Relaxed crystal structures

CuCoO2 (C2/m), relaxed in r2SCAN+U:
{"group": "C2/m", "cell": {"a": 5.503, "b": 2.851, "c": 5.851, "beta": 120.24}, "sites": [["Co", "2a", 0, 0, 0], ["Cu", "2d", 0, 0.5, 0.5], ["O", "4i", 0.8135, 0, 0.2358]]}

ZnCoO2 (R-3m), relaxed in r2SCAN+U:
{"group": "R-3m", "cell": {"a": 3.021, "c": 14.748}, "sites": [["Zn", "3a", 0, 0, 0], ["Co", "3b", 0, 0, 0.5], ["O", "6c", 0, 0, 0.2502]]}

CuNiCo2O4 (P2/m), relaxed in r2SCAN+U:
{"group": "P2/m", "cell": {"a": 5.382, "b": 2.92, "c": 5.333, "beta": 113.95}, "sites": [["Co", "1a", 0, 0, 0], ["Co", "1e", 0.5, 0.5, 0], ["Cu", "1f", 0, 0.5, 0.5], ["Ni", "1g", 0.5, 0, 0.5], ["O", "2m", 0.758, 0, 0.2766], ["O", "2n", 0.2726, 0.5, 0.2244]]}
